Relaxed structures: amorphous SiO2/HfO2 with an oxide layer of 50% Ba and 50% Eu

Each slab has the added oxide between SiO2 below and HfO2 above. Learned potentials melted, quenched and relaxed it. DFT then relaxed only its middle, for up to 12 steps.

A slab (Ba4Eu4Hf24O106Si24), relaxed in r2SCAN:
162
Lattice="10.5 0 0 0 10.5 0 0 0 30" pbc="T T F"
O 5.676 0.878 5.384
O 5.989 3.707 5.516
O 4.788 8.552 5.6
O 7.83 5.786 5.792
O 5.156 6.067 6.146
O -0.001 6.681 6.239
Si 5.198 10.013 6.203
Si 5.959 2.256 6.266
Si 6.423 5.077 6.292
O 2.629 6.923 6.278
Si 4.192 7.309 6.506
Si 8.938 6.659 6.646
O 8.448 8.192 6.639
O 2.158 2.069 6.66
O 1.403 4.589 6.656
O 8.978 0.225 6.874
O 7.445 2.252 6.889
O 3.774 10.405 6.872
Si 1.363 6.176 6.979
O 10.113 2.678 7.182
O 6.44 9.789 7.224
Si 1.163 3.161 7.342
O 4.737 2.256 7.366
Si 8.029 9.513 7.432
Si 3.377 1.341 7.456
Si 8.837 1.728 7.487
O 6.666 4.734 7.886
O 4.245 7.67 8.104
O 8.926 6.031 8.157
O 1.363 6.406 8.607
O 6.693 7.176 8.727
Si 7.486 5.762 8.84
O 1.645 3.34 8.898
O 2.813 1.052 8.953
O 8.263 9.516 9.042
O 8.643 1.626 9.094
Si 5.213 7.354 9.344
Si 2.395 2.314 9.884
Si 8.565 0.272 10.047
Si 0.977 6.363 10.149
O 4.748 6.037 10.212
O 3.811 2.901 10.423
O 7.734 5.324 10.372
O 5.164 8.574 10.384
O 10.379 5.234 10.53
O 0.431 7.854 10.462
O 9.969 10.348 10.772
O 1.434 2.036 11.148
O 2.249 5.956 11.061
O 7.454 0.541 11.191
Si 0.579 9.263 11.221
O 2.077 9.742 11.264
Si 9.033 5.365 11.399
Si 3.775 5.966 11.537
Si 4.401 3.034 11.917
O 9.058 6.88 12.049
O 5.89 2.49 12.132
Eu 4.05 9.308 12.057
O 4.307 4.605 12.294
Si 6.726 1.099 12.553
O 8.659 4.378 12.582
O 4.052 7.142 12.607
Si 1.731 2.034 12.735
O 3.377 2.171 12.887
O 0.179 8.887 12.889
O 5.582 0.086 13.116
Ba 6.557 6.254 13.078
O 0.968 3.279 13.439
Si 9.433 7.739 13.398
O 1.281 0.691 13.462
O 7.776 1.485 13.712
O 8.075 8.45 13.813
Si 1.101 9.734 14.174
O 2.581 9.064 14.317
Eu 8.857 3.317 14.533
O 10.146 6.872 14.513
O 2.34 5.309 14.615
Si 1.582 3.939 14.867
O 5.236 6.068 15.128
O 0.156 9.857 15.42
Ba 4.229 1.147 15.514
Eu 3.157 7.056 15.466
O 2.405 2.766 15.586
O 0.18 4.166 15.695
O 7.823 5.016 15.668
Ba 8.186 10.166 15.686
O 8.618 2.146 16.49
Eu 9.816 6.098 16.523
Hf 6.376 6.004 16.677
O 7.793 7.473 17.024
O 1.286 7.186 17.081
O 5.784 2.323 17.183
O 4.773 7.307 17.24
Ba 0.884 2.365 17.693
Hf 7.815 2.854 18.105
O 3.331 1.053 18.211
O 9.443 4.284 18.342
O 6.397 4.654 18.286
O 3.085 3.89 18.545
O 9.863 9.387 18.564
O 6.321 9.521 18.61
Hf 4.589 2.528 18.778
O 2.867 8.856 18.819
Hf 0.979 7.993 18.854
Hf 8.074 8.309 18.869
Hf 4.754 8.043 19.049
O 9.037 1.57 19.178
O 9.523 6.912 19.174
O 6.566 2.038 19.547
O 6.676 7.123 19.681
O 1.333 6.292 19.806
Hf 2.833 0.075 20.034
O 1.183 1.152 19.984
O 4.296 6.353 19.972
Hf 9.919 5.112 20.084
Hf 9.966 0.19 20.182
Hf 2.794 4.961 20.153
Hf 6.197 5.257 20.211
Hf 6.217 0.239 20.27
O 4.431 1.254 20.434
O 4.656 3.943 20.645
O 8.039 4.406 20.642
O 8.07 9.557 20.617
O 1.009 3.973 20.673
O 1.035 9.199 20.657
O 4.657 9.305 20.69
O 2.818 0.004 22.305
O 6.318 0.007 22.305
O 9.811 0.009 22.306
O 2.819 5.253 22.304
O 6.317 5.257 22.304
O 9.81 5.257 22.305
O 2.823 2.728 22.496
O 6.323 2.73 22.502
O 9.822 2.732 22.502
O 2.824 7.978 22.497
O 6.324 7.981 22.502
O 9.821 7.982 22.502
Hf 1.073 3.844 22.788
Hf 4.573 3.845 22.788
Hf 8.071 3.848 22.791
Hf 1.073 9.094 22.789
Hf 4.574 9.095 22.79
Hf 8.072 9.098 22.793
Hf 2.823 1.258 23.888
Hf 6.323 1.26 23.891
Hf 9.822 1.262 23.891
Hf 2.823 6.508 23.887
Hf 6.323 6.508 23.89
Hf 9.822 6.511 23.89
O 1.075 2.406 24.315
O 4.571 2.407 24.316
O 8.074 2.41 24.317
O 1.069 5.215 24.256
O 4.572 5.214 24.26
O 8.068 5.218 24.263
O 1.075 7.656 24.314
O 4.572 7.656 24.316
O 8.074 7.659 24.317
O 1.069 10.465 24.258
O 4.573 10.465 24.261
O 8.068 10.468 24.266

A slab (Ba4Eu4Hf24O106Si24), relaxed in r2SCAN:
162
Lattice="10.5 0 0 0 10.5 0 0 0 29" pbc="T T F"
O 1.223 1.496 5.12
O 0.797 4.043 5.113
O 8.543 4.627 5.089
O 10.306 6.548 5.111
O 3.434 2.932 5.405
O 5.775 4.204 5.35
O 0.224 9.252 5.449
Si 10.056 5 5.594
Si 1.808 2.898 5.729
Si 1.114 0.074 5.902
Si 7.151 4.893 5.913
O 6.842 6.506 5.945
O 2.092 7.518 5.941
Si 0.482 7.724 5.994
O 2.669 10.062 5.955
Si 4.738 3.371 6.307
O 4.549 8.046 6.251
Si 3.081 8.616 6.589
Si 5.918 7.465 6.882
O 5.706 2.26 7.078
O 10.038 4.964 7.225
O 0.391 0.531 7.27
O 1.788 3.089 7.367
O 7.397 4.171 7.36
O 6.677 8.809 7.364
O 8.363 1.619 7.455
O 4.088 4.281 7.504
O 0.072 7.45 7.569
Si 7.131 2.637 7.845
Si 9.507 0.617 8.077
Si 2.647 4.184 8.239
O 1.87 5.605 8.229
Si 0.286 5.98 8.249
O 5.611 6.534 8.175
O 2.691 8.867 8.155
O 8.942 9.605 8.182
Si 7.537 9.067 8.71
O 6.885 2.317 9.435
O 6.757 10.28 9.521
O 9.942 1.02 9.597
Si 6.4 6.45 9.57
O 7.5 7.712 9.613
O 10.134 5.859 9.707
O 3.038 3.944 9.793
Si 2.616 8.824 9.803
O 4.462 1.71 9.938
O 7.141 5.111 10.024
Si 5.98 1.143 10.144
O 1.351 9.778 10.236
O 2.356 7.342 10.296
O 1.897 1.807 10.417
O 4.031 9.403 10.491
Si 0.719 0.734 10.619
Si 3.288 2.566 10.7
O 5.224 6.614 10.689
Si 10.142 5.544 11.304
Si 7.363 4.612 11.602
Eu 2.935 5.732 11.553
O 5.809 0.523 11.693
O 8.976 4.503 11.723
O 0.967 4.808 11.806
Si 4.851 9.648 11.898
Ba 8.746 9.565 12.004
O 0.104 0.829 12.09
O 6.583 3.348 12.07
O 9.908 6.984 12.076
O 3.444 3.115 12.188
Si 5.726 6.951 12.229
O 6.105 8.538 12.159
O 7.02 6.028 12.497
O 4.396 6.665 13.038
O 1.79 7.145 13.183
O 3.93 9.555 13.174
Si 0.212 7.341 13.51
Ba 0.938 2.848 13.634
O 10.327 8.885 13.831
Ba 5.446 2.485 14.222
Hf 3.321 7.875 14.435
O 10.173 6.406 14.699
O 5.48 5.003 14.948
O 9.897 3.747 15.599
O 4.888 7.968 15.639
O 2.539 9.244 15.605
Ba 7.596 6.2 15.686
O 2.622 6.416 15.691
O 3.965 1.059 15.813
Eu 0.446 9.873 15.831
O 6.351 10.318 16.05
O 8.873 0.847 16.099
O 2.523 3.853 16.211
Hf 4.14 5.174 16.293
O 1.046 1.494 16.398
O 8.675 8.742 16.435
Eu 0.713 5.45 16.469
Hf 4.384 9.699 16.601
Si 7.833 10.175 16.596
O 4.889 3.322 16.891
Hf 9.954 2.436 17.058
Hf 3.164 2.108 17.252
O 7.594 4.609 17.834
O 3.014 0.118 17.978
O 0.441 3.907 18.026
O 0.455 9.312 17.961
O 4.9 5.672 18.083
O 9.712 6.561 18.161
O 7.893 10.123 18.233
Hf 9.16 8.454 18.545
O 4.882 9.01 18.486
Hf 5.884 3.666 18.616
O 4.607 2.008 18.931
O 9.93 1.509 19.012
O 7.279 2.351 19.102
O 1.967 1.964 19.185
O 7.525 7.393 19.306
Hf 1.121 0.142 19.356
Hf 8.321 5.515 19.438
Hf 4.457 0.177 19.676
Eu 5.287 7.05 19.733
Hf 8.118 0.819 19.834
Hf 1.103 3.607 19.877
O 2.672 4.588 20.228
O 6.403 4.917 20.19
O 9.735 9.712 20.183
O 9.789 4.495 20.318
O 2.723 9.873 20.339
O 6.342 10.251 20.321
O 1.052 0.77 21.893
O 4.558 0.767 21.888
O 8.063 0.767 21.888
O 1.061 6.023 21.902
O 4.568 6.022 21.893
O 8.062 6.02 21.897
O 1.059 3.497 22.091
O 4.562 3.494 22.079
O 8.061 3.492 22.088
O 1.057 8.742 22.094
O 4.558 8.742 22.087
O 8.062 8.739 22.089
Hf 2.812 4.612 22.377
Hf 6.312 4.611 22.376
Hf 9.809 4.612 22.383
Hf 2.808 9.859 22.376
Hf 6.31 9.856 22.37
Hf 9.808 9.859 22.377
Hf 1.058 2.024 23.477
Hf 4.56 2.024 23.47
Hf 8.059 2.019 23.474
Hf 1.059 7.275 23.487
Hf 4.561 7.273 23.48
Hf 8.059 7.272 23.483
O 2.808 0.732 23.844
O 6.311 0.728 23.839
O 9.806 0.729 23.85
O 2.813 3.172 23.899
O 6.307 3.17 23.9
O 9.807 3.171 23.907
O 2.818 5.981 23.852
O 6.311 5.978 23.853
O 9.809 5.98 23.859
O 2.809 8.424 23.907
O 6.309 8.421 23.903
O 9.807 8.423 23.911

A slab (Ba4Eu4Hf24O106Si24), relaxed in r2SCAN:
162
Lattice="10.5 0 0 0 10.5 0 0 0 30" pbc="T T F"
O 5.078 5.465 5.526
O 4.267 8.167 5.473
O 4.216 2.88 5.601
O 3.462 0.288 5.716
O 9.48 2.924 5.913
O 1.594 2.156 5.995
O 6.843 3.628 5.965
O 1.657 8.867 6.112
Si 5.261 3.991 6.226
Si 5.203 6.975 6.152
Si 3.259 9.254 6.223
O 10.28 0.239 6.348
Si 3.172 1.799 6.272
O 6.788 7.422 6.254
O 8.656 5.58 6.436
Si 0.085 1.847 6.544
Si 8.335 3.964 6.54
O 9.494 8.159 6.484
Si 0.212 9.227 6.835
Si 8.275 7.118 6.916
O 4.516 6.729 7.592
O 4.916 3.97 7.838
O 3.715 9.208 7.793
O 3.427 1.845 7.883
O 0.013 2.103 8.146
O 8.313 3.641 8.12
O 8.092 7.309 8.536
O 0.502 9.185 8.454
Si 3.869 7.798 8.591
Si 4.4 2.756 8.812
Si 9.313 2.744 9.014
O 2.362 7.375 9.019
O 5.733 1.923 9.207
Si 1.071 8.176 9.544
O 4.814 8.188 9.806
O 8.174 1.977 9.873
O 10.443 7.066 9.895
Si 8.799 7.123 10.004
O 3.718 3.407 10.125
O 10.329 3.167 10.302
Si 6.707 2.489 10.37
O 6.184 4.046 10.533
O 6.476 10.163 10.458
O 8.482 8.472 10.842
O 1.794 1.239 10.915
O 8.405 5.838 10.897
O 1.478 8.998 10.872
Si 5.116 9.323 10.868
O 4.195 5.936 11.001
Si 4.649 4.418 11.108
O 3.839 10.218 11.216
Si 0.575 2.237 11.45
Si 2.233 10.298 11.506
Si 7.348 9.333 11.582
O 10.06 1.024 11.921
O 6.616 2.015 11.924
O 5.941 8.611 12.132
Ba 1.946 5.903 12.219
Si 8.464 5.647 12.55
O 1.081 3.113 12.699
O 4.397 4.053 12.672
O 8.025 10.133 12.785
O 7.461 4.403 13.013
O 9.95 5.424 13.112
O 2.029 10.175 13.103
Si 9.185 0.718 13.227
O 7.881 6.994 13.216
Si 7.057 2.82 13.286
O 8.573 2.185 13.645
O 3.312 7.89 13.638
Ba 5.415 6.472 13.767
Ba 3.586 2.052 14.021
Si 2.325 8.986 14.271
O 9.756 0.033 14.531
O 6.106 2.408 14.467
Eu 9.205 8.319 14.535
Eu 10.318 3.73 14.658
O 1.001 8.162 14.752
O 2.814 9.955 15.503
O 7.285 8.747 15.675
O 0.949 2.179 15.858
O 1.32 5.035 15.929
O 8.741 3.543 16.179
Ba 7.503 0.952 16.3
O 9.411 7.228 16.434
O 3.296 2.297 16.646
O 7.019 5.607 16.63
Hf 1.865 0.608 16.902
Eu 1.019 7.295 17
Si 7.581 4.157 17.124
Hf 7.45 7.481 17.124
Hf 1.811 3.607 17.211
O 6.354 3.139 17.264
O 0.466 9.72 17.386
O 1.067 1.798 18.432
O 5.919 8.048 18.361
Eu 4.692 2.476 18.535
O 3.215 0.488 18.567
O 5.968 0.517 18.558
O 3.183 4.212 18.557
O 8.302 4.192 18.642
O 3.071 8.198 18.564
O 8.854 0.933 18.831
O 0.632 4.361 18.786
O 8.386 8.127 18.775
Hf 9.875 9.448 19.138
Hf 4.678 9.464 19.075
O 0.456 7.641 19.167
Hf 9.873 2.76 19.288
O 6.223 2.663 20.212
O 6.041 6.015 20.153
Hf 7.223 0.815 20.25
Hf 2.057 0.999 20.306
Hf 2.117 4.28 20.279
Hf 7.126 7.704 20.34
Hf 2.073 8.015 20.253
Hf 7.217 4.487 20.405
O 0.871 9.887 20.358
O 6.065 9.512 20.574
O 0.78 2.628 20.725
O 3.351 2.62 20.69
O 2.76 6.141 20.715
O 8.628 2.676 20.825
O 8.484 6.132 20.845
O 3.388 9.658 20.773
O 8.614 9.693 20.788
O 2.138 0.896 22.422
O 7.388 0.893 22.422
O 2.138 4.394 22.424
O 7.386 4.395 22.424
O 2.138 7.895 22.421
O 7.388 7.891 22.421
O 4.666 0.896 22.623
O 9.918 0.892 22.622
O 4.666 4.398 22.622
O 9.916 4.39 22.623
O 4.667 7.896 22.62
O 9.917 7.893 22.62
Hf 3.555 2.646 22.907
Hf 8.805 2.641 22.908
Hf 3.555 6.147 22.907
Hf 8.806 6.142 22.907
Hf 3.555 9.645 22.907
Hf 8.806 9.643 22.907
Hf 0.894 0.891 24.01
Hf 6.141 0.894 24.009
Hf 0.892 4.39 24.009
Hf 6.14 4.395 24.01
Hf 0.891 7.891 24.008
Hf 6.143 7.894 24.008
O 2.189 2.643 24.38
O 4.995 2.647 24.435
O 7.436 2.643 24.379
O 10.248 2.64 24.434
O 2.189 6.145 24.38
O 4.998 6.148 24.434
O 7.44 6.146 24.381
O 10.249 6.141 24.432
O 2.189 9.643 24.38
O 4.997 9.644 24.434
O 7.438 9.646 24.378
O 10.248 9.641 24.433

A slab (Ba4Eu4Hf24O106Si24), relaxed in r2SCAN:
162
Lattice="10.5 0 0 0 10.5 0 0 0 30" pbc="T T F"
O 6.141 0.869 5.399
O 4.824 8.987 5.519
O 6.362 3.542 5.625
O 5.346 5.989 5.577
O 8.602 1.873 5.685
O 3.577 0.885 6.019
Si 7.016 2.098 6.025
Si 4.957 0.007 6.127
O 10.083 3.88 6.148
O 0.947 1.643 6.159
O 9.335 6.486 6.209
Si 5.143 7.518 6.186
O 1.465 5.712 6.253
Si 9.977 2.309 6.494
Si 5.979 4.816 6.555
Si 10.425 5.354 6.705
O 6.708 7.78 6.667
Si 2.174 0.802 6.839
O 1.809 9.721 6.811
O 3.753 7.246 7.05
Si 7.979 6.825 7.085
O 7.331 5.355 7.274
Si 2.366 6.455 7.404
O 6.782 2.084 7.638
O 5.356 10.391 7.724
O 5.014 4.557 7.835
O 1.222 7.476 7.949
O 9.706 1.882 8.041
Si 1.21 9.049 8.159
O 10.347 5.186 8.32
O 2.41 1.189 8.435
O 8.545 7.534 8.405
O 10.334 9.829 8.434
Si 6.513 0.741 8.495
O 2.702 5.34 8.531
O 7.905 10.429 8.514
Si 9.359 0.531 8.875
Si 4.13 4.897 9.152
O 2.325 9.257 9.336
O 4.848 6.252 9.73
Si 9.764 4.813 9.754
Si 2.351 0.281 9.915
O 5.981 1.321 9.855
O 8.455 3.824 9.852
Si 8.632 7.513 10.058
O 9.248 1.258 10.344
O 3.945 3.898 10.402
O 9.555 6.231 10.514
O 9.453 8.796 10.643
O 0.175 3.759 10.67
O 7.147 7.292 10.702
O 3.642 0.627 10.827
O 1.038 0.136 10.937
Si 9.283 2.81 10.893
Si 5.747 6.515 11.083
Si 5.192 0.992 11.202
O 6.041 4.968 11.613
Si 10.399 9.65 11.733
Si 4.816 3.917 11.835
O 5.318 2.392 12.043
O 6.07 10.466 12.032
O 4.778 7.241 12.121
Ba 2.378 6.257 12.289
O 8.81 2.842 12.411
O 0.686 8.486 12.631
O 9.45 10.41 12.734
O 3.877 4.266 13.084
Eu 7.716 1.113 13.211
Ba 5.038 9.085 13.892
O 2.578 9.329 14.213
Si 1.128 8.631 14.254
O 5.905 1.469 14.542
O 2.004 2.032 14.594
O 1.279 7.033 14.723
Eu 4.039 2.787 14.967
Ba 10.071 3.322 14.967
O 0.349 9.699 15.186
O 8.169 1.246 15.54
Hf 2.028 0.397 15.716
O 3.976 0.404 15.766
O 8.008 4.168 15.904
Si 6.596 1.295 16.028
O 4.783 7.926 16.059
O 3.714 4.508 16.413
Si 0.891 6.553 16.379
O 0.942 4.901 16.557
O 10.022 7.277 16.623
O 6.32 10.385 16.829
O 5.794 2.505 16.888
Hf 4.311 6.358 17.168
Ba 9.026 9.542 17.183
O 2.065 1.951 17.281
O 2.224 6.993 17.252
Hf 4.442 9.55 17.282
O 2.359 9.757 17.431
Hf 7.238 4.181 17.583
Hf 2.32 3.825 17.844
O 6.095 5.827 17.794
O 4.29 7.948 18.602
O 7.483 2.4 18.705
O 8.507 5.297 18.683
O 4.266 0.349 18.848
O 3.414 5.469 18.882
O 0.24 0.775 19.083
Hf 5.32 2.009 19.094
Hf 2.196 0.376 19.193
O 3.608 3.028 19.312
O 0.881 3.839 19.315
O 0.451 7.14 19.308
Hf 2.425 7.357 19.432
O 8.255 8.698 19.433
Hf 10.067 5.396 19.811
Eu 7.107 6.911 19.816
O 5.92 3.897 20.059
O 1.908 9.164 20.143
Hf 0.188 2.24 20.521
Hf 7.571 2.748 20.701
Hf 4.073 4.76 20.685
Eu 10.061 8.814 20.658
O 5.944 1.395 20.842
O 9.285 3.794 20.81
O 1.949 1.385 20.974
O 2.331 6.077 21.003
O 5.323 6.223 21.015
O 9.06 6.591 21.047
O 9.008 1.234 21.056
O 0.321 2.56 22.664
O 3.814 2.562 22.662
O 7.322 2.559 22.661
O 0.32 7.809 22.659
O 3.814 7.811 22.659
O 7.322 7.81 22.656
O 7.324 5.283 22.849
O 0.324 0.033 22.854
O 3.822 0.037 22.853
O 7.324 0.035 22.855
O 0.325 5.282 22.855
O 3.822 5.285 22.854
Hf 2.072 1.154 23.146
Hf 5.574 1.151 23.145
Hf 9.075 1.151 23.146
Hf 2.072 6.402 23.145
Hf 5.575 6.401 23.14
Hf 9.075 6.4 23.142
Hf 0.324 3.816 24.248
Hf 3.822 3.819 24.245
Hf 7.325 3.817 24.241
Hf 0.323 9.065 24.244
Hf 3.822 9.068 24.243
Hf 7.324 9.064 24.242
O 2.072 2.526 24.618
O 5.572 2.527 24.613
O 9.074 2.524 24.617
O 2.07 7.776 24.614
O 5.573 7.775 24.608
O 9.072 7.773 24.611
O 2.075 4.968 24.675
O 5.576 4.967 24.669
O 9.072 4.967 24.671
O 2.074 10.218 24.673
O 5.573 10.216 24.672
O 9.074 10.214 24.673

A slab (Ba4Eu4Hf24O106Si24), relaxed in r2SCAN:
162
Lattice="10.5 0 0 0 10.5 0 0 0 30" pbc="T T F"
O 1.266 4.502 5.459
O 9.204 5.132 5.636
O 0.423 7.21 5.567
O 2.024 1.841 5.784
O 6.231 4.824 5.824
O 7.524 7.031 5.892
O 1.295 9.807 5.852
Si 0.225 5.643 6.023
O 9.134 9.117 6.007
O 6.347 9.361 5.973
O 3.734 3.728 6.168
Si 7.704 5.474 6.23
Si 2.143 3.384 6.288
Si 0.193 8.676 6.292
O 3.873 10.435 6.376
Si 2.305 0.413 6.518
Si 7.675 8.526 6.454
Si 4.957 4.532 6.852
Si 5.14 9.681 7.049
O 4.251 5.845 7.491
O 0.579 5.734 7.617
O 1.551 3.405 7.83
O 7.866 5.01 7.779
O 4.654 8.32 7.788
O 0.396 8.59 7.884
O 2.048 0.667 8.101
O 5.615 3.677 8.069
O 7.579 8.41 8.079
O 5.914 10.472 8.251
O 7.849 2.363 8.518
Si 7.139 3.821 8.598
Si 4.088 7.032 8.578
Si 1.022 4.642 8.742
O 2.556 7.418 8.928
Si 7.001 9.549 9.074
Si 1.189 8.236 9.232
O 8.344 10.437 9.297
Si 2.354 0.519 9.694
Si 8.251 1.451 9.803
O 10.24 4.706 9.752
O 2.245 4.908 9.826
O 4.93 6.644 9.913
O 3.873 0.517 10.026
O 7.149 4.244 10.146
O 1.546 9.572 10.085
O 0.156 7.381 10.187
O 1.582 1.704 10.523
O 9.589 1.988 10.506
O 6.464 9.061 10.504
Si 10.191 5.947 10.816
O 7.384 1.573 11.178
O 8.703 5.987 11.421
Ba 4.893 2.245 11.489
Si 2.258 4.992 11.472
Si 4.978 6.454 11.525
Si 7.567 4.827 11.598
O 0.859 5.698 11.945
O 3.528 5.862 11.967
Si 1.442 2.179 12.086
Si 8.987 2.163 12.063
O 2.417 3.536 12.133
O 6.118 5.412 12.057
Si 6.004 9.256 12.062
O 5.23 7.809 12.354
O 8.124 3.589 12.507
O 5.017 10.41 12.47
O 0.002 2.74 12.589
Ba 0.675 9.244 12.704
O 2.007 0.986 12.976
O 7.287 9.331 13.049
O 8.991 0.841 13.079
Si 8.202 10.259 14.042
O 4.468 2.376 14.15
Eu 3.732 0.184 14.33
O 8.005 6.248 14.414
O 2.319 8.882 14.45
O 9.262 9.137 14.6
O 7.515 0.587 15.238
Ba 5.172 7 15.227
Ba 7.995 3.865 15.37
O 5.485 4.476 15.511
Si 4.644 3.121 15.565
Hf 8.873 7.36 15.674
O 5.282 9.588 15.796
O 2.689 0.614 16.243
O 3.225 3.28 16.41
O 10.041 5.789 16.406
Eu 1.076 4.036 16.549
O 5.385 2.023 16.608
O 9.953 2.66 16.597
Eu 1.852 8.992 16.574
Hf 6.322 0.264 16.872
O 7.31 7.37 16.919
O 3.11 7.219 17.032
O 10.281 8.193 17.108
Hf 3.245 1.636 17.851
O 8.049 0.078 18.206
O 4.767 0.241 18.338
Eu 10.151 1.334 18.307
O 1.619 0.058 18.439
O 1.522 2.718 18.422
O 1.401 5.318 18.436
Hf 10.19 6.652 18.422
O 8.462 5.314 18.494
O 5.044 5.823 18.71
Hf 6.95 6.743 18.805
Hf 3.089 6.68 18.897
O 1.227 7.71 19.299
O 3.883 2.904 19.373
O 8.754 7.716 19.44
O 6.355 8.502 19.511
O 6.764 3.178 19.689
O 3.523 8.364 19.855
O 9.995 2.892 19.963
Hf 1.293 4.04 20.03
Hf 5.096 4.209 20.045
Hf 8.206 9.586 19.952
Hf 8.414 4.13 20.116
Hf 1.617 9.495 20.102
Hf 4.926 9.836 20.089
O 10.151 10.334 20.369
O 3.087 5.285 20.518
O 10.285 5.403 20.493
O 3.154 0.275 20.638
O 6.828 5.597 20.599
O 6.681 0.247 20.653
O 4.949 4.247 22.196
O 1.445 4.255 22.193
O 8.445 4.25 22.193
O 1.44 9.501 22.193
O 4.947 9.498 22.198
O 8.437 9.501 22.196
O 1.446 1.526 22.395
O 4.946 1.522 22.401
O 8.444 1.526 22.397
O 1.444 6.778 22.379
O 4.942 6.772 22.387
O 8.441 6.775 22.383
Hf 3.193 0.411 22.689
Hf 6.694 0.409 22.69
Hf 10.193 0.411 22.682
Hf 3.191 5.659 22.677
Hf 6.693 5.656 22.677
Hf 10.192 5.66 22.671
Hf 1.446 2.997 23.779
Hf 4.947 2.994 23.783
Hf 8.447 2.997 23.781
Hf 1.442 8.242 23.772
Hf 4.944 8.239 23.777
Hf 8.442 8.24 23.775
O 3.193 4.285 24.149
O 10.194 4.286 24.144
O 10.188 9.531 24.147
O 3.195 1.845 24.215
O 6.697 1.843 24.218
O 10.197 1.845 24.21
O 6.697 4.284 24.151
O 3.19 7.09 24.203
O 6.692 7.088 24.203
O 10.193 7.09 24.199
O 3.188 9.53 24.151
O 6.691 9.528 24.157

A slab (Ba4Eu4Hf24O106Si24), relaxed in r2SCAN:
162
Lattice="10.5 0 0 0 10.5 0 0 0 29" pbc="T T F"
O 4.432 2.27 5.122
O 1.666 3.479 5.239
O 6.175 0.134 5.407
O 7.003 2.709 5.539
O 9.395 3.806 5.466
Si 5.783 1.675 5.849
O 8.606 9.774 5.79
Si 3.135 2.977 5.855
O 7.207 5.324 6.082
O 6.801 7.912 6.064
O 0.163 8.031 6.113
Si 0.353 3.848 6.19
Si 7.929 3.869 6.192
Si 7.053 9.508 6.233
O 0.58 0.2 6.347
O 3.737 4.37 6.42
Si 10.016 9.482 6.53
O 2.503 6.864 6.566
O 0.433 5.36 6.807
O 2.725 1.775 6.86
Si 6.63 6.561 6.968
Si 0.928 6.899 7.019
Si 3.577 5.791 7.165
Si 1.262 1.297 7.35
O 0.365 2.667 7.337
O 5.041 6.431 7.257
O 5.627 1.62 7.483
O 8.175 3.65 7.779
O 6.676 9.743 7.806
O 9.646 9.429 8.098
O 7.392 6.573 8.413
Si 6.426 0.661 8.541
O 2.892 5.455 8.597
O 0.65 7.372 8.575
O 1.536 0.612 8.778
O 7.923 1.244 8.803
Si 8.113 2.844 9.159
Si 10.193 8.498 9.262
O 6.648 3.259 9.756
O 5.658 0.246 9.937
O 9.525 2.969 9.987
Si 7.755 6.708 10.035
O 9.009 7.811 10.061
Si 2.892 5.032 10.165
Si 1.483 0.139 10.275
O 4.155 2.174 10.278
O 1.571 4.032 10.38
O 0.54 9.321 10.395
O 4.411 4.58 10.55
O 2.994 10.195 10.595
Si 5.33 3.245 10.729
Si 4.306 0.644 10.813
Si 0.399 2.972 10.86
O 8.293 5.476 10.878
O 6.614 7.49 10.92
O 0.986 1.459 11.058
O 2.722 6.31 11.216
Ba 0.021 6.833 12.102
O 5.987 2.923 12.159
O 4.481 0.618 12.382
O 10.484 3.351 12.395
Si 6.324 7.594 12.53
O 8.672 0.01 12.704
Si 3.452 6.276 12.74
O 5.075 6.467 12.721
Eu 6.625 0.794 12.931
O 6.028 9.097 12.994
O 2.918 4.787 13.252
Ba 7.347 4.542 13.548
O 7.469 7.123 13.622
O 0.211 8.864 13.611
O 0.38 0.977 13.816
Si 10.486 2.552 13.819
O 2.827 7.307 13.788
Si 9.803 10.171 13.784
Ba 2.877 9.989 14.169
O 0.46 5.593 14.257
Si 1.795 4.75 14.454
O 9.082 2.765 14.561
O 1.247 3.17 14.709
O 6.463 0.687 15.155
Eu 6.902 8.89 15.31
O 9.139 10.13 15.299
O 4.842 8.678 15.566
O 3.397 1.625 15.686
O 5.879 3.559 15.655
O 2.57 4.88 15.866
Ba 10.163 7.372 15.979
Eu 3.538 7.154 16.144
Hf 5.226 1.698 16.368
Eu 9.08 1.52 16.517
O 1.899 8.508 16.726
Hf 2.199 2.976 16.77
O 7.926 8.145 17.23
Hf 6.077 4.408 17.44
O 0.762 1.502 17.465
O 4.745 5.925 17.559
O 4.083 3.112 17.701
O 7.716 5.38 17.695
O 7.034 2.442 17.796
O 4.851 0.489 17.93
O 8.405 0.229 18.081
O 1.177 3.979 18.085
O 0.624 6.734 18.292
O 3.992 8.268 18.628
Hf 1.703 8.439 18.695
Hf 8.323 8.889 18.923
O 10.46 9.517 19.052
Hf 0.763 0.906 19.453
Hf 7.496 1.297 19.486
O 5.75 4.555 19.528
Hf 0.91 5.279 19.545
Hf 4.354 6.387 19.517
Hf 4.536 9.985 19.496
O 2.45 10.174 19.512
Hf 4.093 3.174 19.7
O 3.009 4.799 19.73
Hf 7.892 5.651 19.686
O 6.647 9.875 19.66
O 9.526 4.656 19.87
O 8.994 7.314 20.013
O 9.437 1.726 20.056
O 2.399 2.136 20.096
O 2.389 7.141 20.15
O 6.104 7.122 20.132
O 5.701 1.934 20.175
O 0.691 0.652 21.74
O 4.192 0.656 21.739
O 7.699 0.652 21.74
O 0.69 5.902 21.741
O 4.189 5.905 21.739
O 7.699 5.903 21.74
O 0.691 3.18 21.936
O 4.187 3.183 21.933
O 7.688 3.18 21.938
O 0.687 8.43 21.939
O 4.187 8.432 21.936
O 7.684 8.429 21.938
Hf 2.438 2.069 22.223
Hf 5.937 2.07 22.224
Hf 9.439 2.067 22.223
Hf 2.436 7.319 22.225
Hf 5.935 7.319 22.226
Hf 9.436 7.317 22.226
Hf 0.69 4.654 23.325
Hf 4.188 4.654 23.323
Hf 7.691 4.654 23.324
Hf 0.688 9.905 23.325
Hf 4.188 9.905 23.325
Hf 7.688 9.903 23.325
O 2.438 0.699 23.696
O 5.94 0.699 23.694
O 9.44 0.697 23.698
O 2.44 3.508 23.749
O 5.936 3.509 23.749
O 9.44 3.508 23.747
O 2.438 5.95 23.698
O 5.939 5.948 23.695
O 9.44 5.948 23.7
O 9.435 8.757 23.75
O 2.438 8.759 23.75
O 5.934 8.758 23.753
